Relaxed structures from a DFT study of CH3C(O)CHC(CH2)O adsorbed on Si-terminated NiSi2(111)

They can include metastable forms and reference structures, such as a clean host or a free molecule. Learned potentials proposed many of the starting structures, and made any amorphous part.

A slab (C5H6Ni36O2Si72), relaxed in rev-vdW-DF2 with the first 54 atoms held:
121
Lattice="11.5344 0 0 -5.7672 9.9891 0 0 0 27.5" pbc="T T F"
Si 0 2.22 6
Si 3.845 2.22 6
Si 7.69 2.22 6
Si -1.922 5.55 6
Si 1.922 5.55 6
Si 5.767 5.55 6
Si -3.845 8.879 6
Si 0 8.879 6
Si 3.845 8.879 6
Ni 1.922 1.11 6.785
Ni 5.767 1.11 6.785
Ni 9.612 1.11 6.785
Ni 0 4.44 6.785
Ni 3.845 4.44 6.785
Ni 7.69 4.44 6.785
Ni -1.922 7.769 6.785
Ni 1.922 7.769 6.785
Ni 5.767 7.769 6.785
Si 0 0 7.57
Si 3.845 0 7.57
Si 7.69 0 7.57
Si -1.922 3.33 7.57
Si 1.922 3.33 7.57
Si 5.767 3.33 7.57
Si -3.845 6.659 7.57
Si 0 6.659 7.57
Si 3.845 6.659 7.57
Si 1.922 1.11 9.139
Si 5.767 1.11 9.139
Si 9.612 1.11 9.139
Si 0 4.44 9.139
Si 3.845 4.44 9.139
Si 7.69 4.44 9.139
Si -1.922 7.769 9.139
Si 1.922 7.769 9.139
Si 5.767 7.769 9.139
Ni 0 0 9.924
Ni 3.845 0 9.924
Ni 7.69 0 9.924
Ni -1.922 3.33 9.924
Ni 1.922 3.33 9.924
Ni 5.767 3.33 9.924
Ni -3.845 6.659 9.924
Ni 0 6.659 9.924
Ni 3.845 6.659 9.924
Si 0 2.22 10.709
Si 3.845 2.22 10.709
Si 7.69 2.22 10.709
Si -1.922 5.55 10.709
Si 1.922 5.55 10.709
Si 5.767 5.55 10.709
Si -3.845 8.879 10.709
Si 0 8.879 10.709
Si 3.845 8.879 10.709
Si -1.892 3.316 12.277
Si 1.954 3.314 12.277
Si 5.797 3.309 12.276
Si -3.817 6.638 12.267
Si 0.024 6.649 12.267
Si 3.868 6.644 12.276
Si -5.733 9.973 12.274
Si -1.883 9.968 12.28
Si 1.952 9.973 12.275
Ni 1.936 5.541 13.046
Ni 3.876 8.866 13.047
Ni 0.038 2.208 13.064
Ni 3.878 2.201 13.072
Ni 7.72 2.206 13.06
Ni -1.893 5.534 13.059
Ni 5.797 5.529 13.054
Ni -3.808 8.848 13.052
Ni 0.046 8.855 13.088
Si 1.954 1.073 13.842
Si 9.646 1.096 13.845
Si 3.862 4.435 13.819
Si 7.713 4.427 13.848
Si 5.797 7.741 13.846
Si 5.808 1.089 13.867
Si 0.036 4.432 13.861
Si -1.885 7.748 13.861
Si 1.972 7.738 13.901
Si 0.064 2.203 15.443
Si 7.763 2.183 15.447
Si -1.879 5.521 15.434
Si -3.8 8.807 15.432
Si 3.897 8.895 15.408
Si 3.893 2.132 15.467
Si 1.981 5.524 15.454
Si 5.771 5.513 15.46
Si 0.087 8.825 15.475
Ni 3.853 4.329 16.046
Ni 1.965 1.018 16.141
Ni 7.736 4.41 16.133
Ni 5.85 1.058 16.169
Ni 9.681 1.098 16.161
Ni 0.031 4.426 16.156
Ni -1.861 7.729 16.172
Ni 2.033 7.728 16.245
Ni 5.788 7.718 16.153
Si 1.93 3.248 16.89
Si -1.888 3.32 16.885
Si 5.817 3.298 16.878
Si -3.816 6.614 16.886
Si 0.072 6.624 16.912
Si -5.724 9.944 16.862
Si -1.858 9.952 16.891
Si 1.998 9.966 16.925
Si 3.911 7.015 17.328
O 3.941 5.406 18.107
C 5.375 3.656 18.796
H 4.524 2.972 18.948
C 4.975 5.057 18.891
O 4.228 7.812 18.882
H 6.209 3.395 19.46
C 5.61 6.04 19.66
C 5.148 7.355 19.711
H -5.213 9.08 20.052
H 6.422 5.741 20.322
C 5.705 8.374 20.64
H 4.893 8.964 21.089
H 6.324 7.925 21.424

A slab (C5H6Ni36O2Si72), relaxed in rev-vdW-DF2 with the first 54 atoms held:
121
Lattice="11.5344 0 0 -5.7672 9.9891 0 0 0 27.5" pbc="T T F"
Si 0 2.22 6
Si 3.845 2.22 6
Si 7.69 2.22 6
Si -1.922 5.55 6
Si 1.922 5.55 6
Si 5.767 5.55 6
Si -3.845 8.879 6
Si 0 8.879 6
Si 3.845 8.879 6
Ni 1.922 1.11 6.785
Ni 5.767 1.11 6.785
Ni 9.612 1.11 6.785
Ni 0 4.44 6.785
Ni 3.845 4.44 6.785
Ni 7.69 4.44 6.785
Ni -1.922 7.769 6.785
Ni 1.922 7.769 6.785
Ni 5.767 7.769 6.785
Si 0 0 7.57
Si 3.845 0 7.57
Si 7.69 0 7.57
Si -1.922 3.33 7.57
Si 1.922 3.33 7.57
Si 5.767 3.33 7.57
Si -3.845 6.659 7.57
Si 0 6.659 7.57
Si 3.845 6.659 7.57
Si 1.922 1.11 9.139
Si 5.767 1.11 9.139
Si 9.612 1.11 9.139
Si 0 4.44 9.139
Si 3.845 4.44 9.139
Si 7.69 4.44 9.139
Si -1.922 7.769 9.139
Si 1.922 7.769 9.139
Si 5.767 7.769 9.139
Ni 0 0 9.924
Ni 3.845 0 9.924
Ni 7.69 0 9.924
Ni -1.922 3.33 9.924
Ni 1.922 3.33 9.924
Ni 5.767 3.33 9.924
Ni -3.845 6.659 9.924
Ni 0 6.659 9.924
Ni 3.845 6.659 9.924
Si 0 2.22 10.709
Si 3.845 2.22 10.709
Si 7.69 2.22 10.709
Si -1.922 5.55 10.709
Si 1.922 5.55 10.709
Si 5.767 5.55 10.709
Si -3.845 8.879 10.709
Si 0 8.879 10.709
Si 3.845 8.879 10.709
Si -1.891 3.311 12.269
Si 1.958 3.31 12.268
Si 5.8 3.311 12.277
Si -3.813 6.641 12.278
Si 0.033 6.64 12.275
Si 3.88 6.642 12.278
Si -5.733 9.972 12.275
Si -1.888 9.969 12.281
Si 1.954 9.97 12.281
Ni 0.037 2.206 13.059
Ni 3.878 2.202 13.056
Ni 7.729 2.203 13.058
Ni -1.887 5.524 13.056
Ni 1.958 5.522 13.054
Ni 5.803 5.528 13.063
Ni -3.812 8.861 13.06
Ni 0.034 8.854 13.059
Ni 3.884 8.864 13.057
Si 5.805 1.084 13.842
Si -1.887 7.749 13.847
Si 1.963 7.749 13.832
Si 1.963 1.088 13.851
Si 9.65 1.09 13.851
Si 0.037 4.421 13.862
Si 3.883 4.413 13.858
Si 7.728 4.418 13.862
Si 5.806 7.748 13.855
Si 0.058 2.189 15.437
Si -1.866 5.517 15.439
Si 1.981 5.513 15.434
Si 3.909 2.187 15.459
Si 7.745 2.197 15.457
Si 5.827 5.513 15.451
Si 0.065 8.848 15.487
Si -3.79 8.85 15.464
Si 3.913 8.85 15.458
Ni 1.981 1.079 16.14
Ni 5.83 1.078 16.114
Ni 9.676 1.083 16.147
Ni -1.872 7.734 16.134
Ni 1.992 7.729 16.108
Ni 0.056 4.412 16.175
Ni 3.906 4.409 16.166
Ni 7.748 4.414 16.172
Ni 5.828 7.734 16.16
Si -1.869 3.288 16.884
Si 1.978 3.291 16.865
Si 5.826 3.263 16.912
Si -3.778 6.638 16.889
Si 3.895 6.632 16.876
Si 0.058 6.658 16.893
Si -5.707 9.966 16.9
Si -1.842 9.941 16.972
Si 2.002 9.968 16.957
O 2.047 9.876 18.638
O -1.891 9.89 18.653
H 3.312 2.485 19.275
H 1.503 7.429 19.383
C 0.926 9.468 19.36
C 4.53 0.74 19.527
C 0.76 8.171 19.671
C 5.832 0.574 19.82
C 3.668 1.823 20.084
H -0.085 7.862 20.283
H 6.309 1.322 20.46
H 2.772 1.388 20.555
H 4.209 2.425 20.823

A slab (C5H6Ni36O2Si72), relaxed in rev-vdW-DF2 with the first 54 atoms held:
121
Lattice="11.5344 0 0 -5.7672 9.9891 0 0 0 27.5" pbc="T T F"
Si 0 2.22 6
Si 3.845 2.22 6
Si 7.69 2.22 6
Si -1.922 5.55 6
Si 1.922 5.55 6
Si 5.767 5.55 6
Si -3.845 8.879 6
Si 0 8.879 6
Si 3.845 8.879 6
Ni 1.922 1.11 6.785
Ni 5.767 1.11 6.785
Ni 9.612 1.11 6.785
Ni 0 4.44 6.785
Ni 3.845 4.44 6.785
Ni 7.69 4.44 6.785
Ni -1.922 7.769 6.785
Ni 1.922 7.769 6.785
Ni 5.767 7.769 6.785
Si 0 0 7.57
Si 3.845 0 7.57
Si 7.69 0 7.57
Si -1.922 3.33 7.57
Si 1.922 3.33 7.57
Si 5.767 3.33 7.57
Si -3.845 6.659 7.57
Si 0 6.659 7.57
Si 3.845 6.659 7.57
Si 1.922 1.11 9.139
Si 5.767 1.11 9.139
Si 9.612 1.11 9.139
Si 0 4.44 9.139
Si 3.845 4.44 9.139
Si 7.69 4.44 9.139
Si -1.922 7.769 9.139
Si 1.922 7.769 9.139
Si 5.767 7.769 9.139
Ni 0 0 9.924
Ni 3.845 0 9.924
Ni 7.69 0 9.924
Ni -1.922 3.33 9.924
Ni 1.922 3.33 9.924
Ni 5.767 3.33 9.924
Ni -3.845 6.659 9.924
Ni 0 6.659 9.924
Ni 3.845 6.659 9.924
Si 0 2.22 10.709
Si 3.845 2.22 10.709
Si 7.69 2.22 10.709
Si -1.922 5.55 10.709
Si 1.922 5.55 10.709
Si 5.767 5.55 10.709
Si -3.845 8.879 10.709
Si 0 8.879 10.709
Si 3.845 8.879 10.709
Si 7.712 0.004 12.271
Si -1.888 3.322 12.279
Si 1.955 3.305 12.274
Si 5.797 3.315 12.277
Si -3.811 6.63 12.286
Si 0.042 6.644 12.27
Si 3.874 6.619 12.277
Si -5.745 9.963 12.273
Si -1.891 9.971 12.273
Ni 0.035 2.193 13.046
Ni 3.846 8.844 13.025
Ni -3.813 8.857 13.047
Ni 3.881 2.198 13.058
Ni 7.721 2.235 13.09
Ni -1.867 5.539 13.053
Ni 1.951 5.515 13.08
Ni 5.805 5.517 13.089
Ni 0.043 8.867 13.052
Si 1.961 1.088 13.839
Si 5.804 1.094 13.849
Si 9.643 1.078 13.795
Si -1.881 7.758 13.83
Si 5.786 7.754 13.796
Si 0.031 4.399 13.876
Si 3.881 4.407 13.874
Si 7.751 4.455 13.905
Si 1.943 7.732 13.864
Si 0.073 2.145 15.428
Si -1.817 5.542 15.449
Si 3.841 8.817 15.396
Si -3.81 8.857 15.429
Si 0.061 8.861 15.435
Si 3.88 2.166 15.454
Si 7.738 2.236 15.471
Si 1.965 5.479 15.473
Si 5.822 5.49 15.502
Ni 9.657 1.034 16.058
Ni 5.83 1.095 16.147
Ni 5.76 7.747 16.06
Ni -1.862 7.763 16.117
Ni 1.973 1.056 16.156
Ni 0.035 4.348 16.194
Ni 3.902 4.37 16.182
Ni 7.835 4.518 16.235
Ni 1.938 7.699 16.183
Si 9.647 3.189 16.894
Si 1.973 3.273 16.919
Si 0.007 6.597 16.921
Si 3.891 6.615 16.892
Si -3.849 6.737 16.864
Si 1.974 9.946 16.88
Si 5.787 9.94 16.865
Si -1.857 9.963 16.886
Si 5.865 3.298 16.952
O 8.986 3.011 18.43
C 8.076 4.139 18.413
O 7.484 6.997 18.523
C 6.626 3.711 18.672
H 6.061 4.569 19.073
C -2.882 5.131 19.347
H 6.585 2.886 19.407
C -3.174 6.443 19.42
H -2.042 8.201 19.83
H -2.127 4.726 20.026
C -2.599 7.423 20.38
H -3.403 7.933 20.933
H -1.925 6.934 21.094

A slab (C5H6Ni36O2Si72), relaxed in rev-vdW-DF2 with the first 54 atoms held:
121
Lattice="11.5344 0 0 -5.7672 9.9891 0 0 0 27.5" pbc="T T F"
Si 0 2.22 6
Si 3.845 2.22 6
Si 7.69 2.22 6
Si -1.922 5.55 6
Si 1.922 5.55 6
Si 5.767 5.55 6
Si -3.845 8.879 6
Si 0 8.879 6
Si 3.845 8.879 6
Ni 1.922 1.11 6.785
Ni 5.767 1.11 6.785
Ni 9.612 1.11 6.785
Ni 0 4.44 6.785
Ni 3.845 4.44 6.785
Ni 7.69 4.44 6.785
Ni -1.922 7.769 6.785
Ni 1.922 7.769 6.785
Ni 5.767 7.769 6.785
Si 0 0 7.57
Si 3.845 0 7.57
Si 7.69 0 7.57
Si -1.922 3.33 7.57
Si 1.922 3.33 7.57
Si 5.767 3.33 7.57
Si -3.845 6.659 7.57
Si 0 6.659 7.57
Si 3.845 6.659 7.57
Si 1.922 1.11 9.139
Si 5.767 1.11 9.139
Si 9.612 1.11 9.139
Si 0 4.44 9.139
Si 3.845 4.44 9.139
Si 7.69 4.44 9.139
Si -1.922 7.769 9.139
Si 1.922 7.769 9.139
Si 5.767 7.769 9.139
Ni 0 0 9.924
Ni 3.845 0 9.924
Ni 7.69 0 9.924
Ni -1.922 3.33 9.924
Ni 1.922 3.33 9.924
Ni 5.767 3.33 9.924
Ni -3.845 6.659 9.924
Ni 0 6.659 9.924
Ni 3.845 6.659 9.924
Si 0 2.22 10.709
Si 3.845 2.22 10.709
Si 7.69 2.22 10.709
Si -1.922 5.55 10.709
Si 1.922 5.55 10.709
Si 5.767 5.55 10.709
Si -3.845 8.879 10.709
Si 0 8.879 10.709
Si 3.845 8.879 10.709
Si -1.886 3.314 12.277
Si 1.959 3.312 12.279
Si 5.806 3.304 12.268
Si -3.809 6.636 12.279
Si 0.035 6.64 12.279
Si 3.876 6.639 12.277
Si -5.736 9.975 12.28
Si -1.888 9.97 12.272
Si 1.952 9.977 12.27
Ni 5.803 5.51 13.046
Ni 3.865 8.868 13.047
Ni 0.037 2.203 13.061
Ni 3.889 2.196 13.06
Ni 7.733 2.204 13.074
Ni -1.886 5.529 13.062
Ni 1.961 5.53 13.063
Ni -3.804 8.862 13.054
Ni 0.036 8.865 13.059
Si 1.961 1.09 13.844
Si -1.884 7.748 13.846
Si 5.8 7.744 13.779
Si 5.814 1.091 13.866
Si 9.659 1.087 13.867
Si 0.04 4.421 13.86
Si 3.885 4.413 13.86
Si 7.73 4.426 13.874
Si 1.957 7.751 13.858
Si 3.913 2.177 15.442
Si 5.816 5.502 15.445
Si 0.055 8.854 15.442
Si 0.064 2.196 15.464
Si 7.768 2.204 15.459
Si -1.854 5.515 15.465
Si 1.989 5.519 15.452
Si -3.794 8.841 15.46
Si 3.882 8.851 15.45
Ni 5.788 7.719 16.015
Ni 1.988 1.075 16.136
Ni -1.864 7.738 16.138
Ni 5.846 1.082 16.179
Ni 9.693 1.079 16.17
Ni 0.068 4.411 16.166
Ni 3.898 4.39 16.169
Ni 7.755 4.436 16.185
Ni 1.965 7.735 16.168
Si -1.863 3.301 16.913
Si 1.98 3.281 16.887
Si 5.834 3.313 16.878
Si 0.044 6.635 16.889
Si 3.931 6.646 16.903
Si -5.666 9.905 16.938
Si -1.871 9.952 16.897
Si 2.01 9.952 16.892
Si -3.818 6.703 16.954
O -3.948 7.082 18.593
O -5.45 9.637 18.581
H 6.839 4.636 19.385
C 5.207 8.93 19.387
H 9.626 0.576 19.549
C 6.604 6.765 19.493
C 5.566 7.584 19.804
C 4.078 9.535 19.82
C 6.807 5.435 20.145
H 3.39 9.011 20.483
H 4.882 7.178 20.552
H 7.782 5.418 20.66
H 6.015 5.209 20.868

A slab (C5H6Ni36O2Si72), relaxed in rev-vdW-DF2 with the first 54 atoms held:
121
Lattice="11.5344 0 0 -5.7672 9.9891 0 0 0 27.5" pbc="T T F"
Si 0 2.22 6
Si 3.845 2.22 6
Si 7.69 2.22 6
Si -1.922 5.55 6
Si 1.922 5.55 6
Si 5.767 5.55 6
Si -3.845 8.879 6
Si 0 8.879 6
Si 3.845 8.879 6
Ni 1.922 1.11 6.785
Ni 5.767 1.11 6.785
Ni 9.612 1.11 6.785
Ni 0 4.44 6.785
Ni 3.845 4.44 6.785
Ni 7.69 4.44 6.785
Ni -1.922 7.769 6.785
Ni 1.922 7.769 6.785
Ni 5.767 7.769 6.785
Si 0 0 7.57
Si 3.845 0 7.57
Si 7.69 0 7.57
Si -1.922 3.33 7.57
Si 1.922 3.33 7.57
Si 5.767 3.33 7.57
Si -3.845 6.659 7.57
Si 0 6.659 7.57
Si 3.845 6.659 7.57
Si 1.922 1.11 9.139
Si 5.767 1.11 9.139
Si 9.612 1.11 9.139
Si 0 4.44 9.139
Si 3.845 4.44 9.139
Si 7.69 4.44 9.139
Si -1.922 7.769 9.139
Si 1.922 7.769 9.139
Si 5.767 7.769 9.139
Ni 0 0 9.924
Ni 3.845 0 9.924
Ni 7.69 0 9.924
Ni -1.922 3.33 9.924
Ni 1.922 3.33 9.924
Ni 5.767 3.33 9.924
Ni -3.845 6.659 9.924
Ni 0 6.659 9.924
Ni 3.845 6.659 9.924
Si 0 2.22 10.709
Si 3.845 2.22 10.709
Si 7.69 2.22 10.709
Si -1.922 5.55 10.709
Si 1.922 5.55 10.709
Si 5.767 5.55 10.709
Si -3.845 8.879 10.709
Si 0 8.879 10.709
Si 3.845 8.879 10.709
Si -1.892 3.317 12.28
Si 1.962 3.314 12.273
Si 5.779 3.304 12.273
Si -3.812 6.636 12.279
Si 0.032 6.637 12.279
Si 3.875 6.645 12.279
Si -5.724 9.976 12.278
Si -1.885 9.962 12.269
Si 1.95 9.971 12.279
Ni 0.052 2.212 13.048
Ni 7.701 2.208 13.04
Ni 5.792 5.518 13.048
Ni -3.796 8.861 13.047
Ni 3.865 2.178 13.087
Ni -1.888 5.53 13.067
Ni 1.962 5.534 13.062
Ni 0.04 8.854 13.064
Ni 3.882 8.867 13.054
Si 9.644 1.108 13.768
Si 7.72 4.421 13.846
Si 5.81 7.744 13.806
Si 1.94 1.073 13.906
Si 5.802 1.079 13.879
Si 0.045 4.427 13.861
Si 3.875 4.409 13.853
Si 1.969 7.75 13.874
Si -1.881 7.752 13.867
Si 7.71 2.208 15.432
Si 5.813 5.496 15.441
Si -3.775 8.834 15.443
Si 0.06 2.207 15.451
Si 3.859 2.153 15.475
Si -1.868 5.515 15.458
Si 1.978 5.535 15.467
Si 0.052 8.832 15.462
Si 3.911 8.873 15.46
Ni 9.653 1.134 16.007
Ni 3.883 4.382 16.142
Ni 5.845 7.718 16.065
Ni 1.914 1.034 16.243
Ni 5.8 1.064 16.19
Ni 0.065 4.431 16.166
Ni 7.73 4.413 16.153
Ni -1.855 7.725 16.177
Ni 2.015 7.766 16.174
Si 7.764 0.029 16.935
Si -1.873 3.303 16.87
Si 1.964 3.285 16.901
Si 5.812 3.294 16.898
Si -3.813 6.637 16.887
Si 3.963 6.63 16.916
Si 0.094 6.654 16.928
Si -1.89 9.944 16.917
Si 5.661 9.886 16.979
O 8.334 0.304 18.586
O 4.21 6.542 18.619
C 4.865 9.705 18.895
C 3.458 9.37 18.997
H 10.792 0.76 19.206
H 5.518 9.012 19.439
C 3.31 6.917 19.547
C 2.888 8.213 19.619
H 2.236 5.082 19.692
H 1.964 8.412 20.169
C 2.75 5.8 20.356
H 3.568 5.246 20.843
H 2.05 6.159 21.119
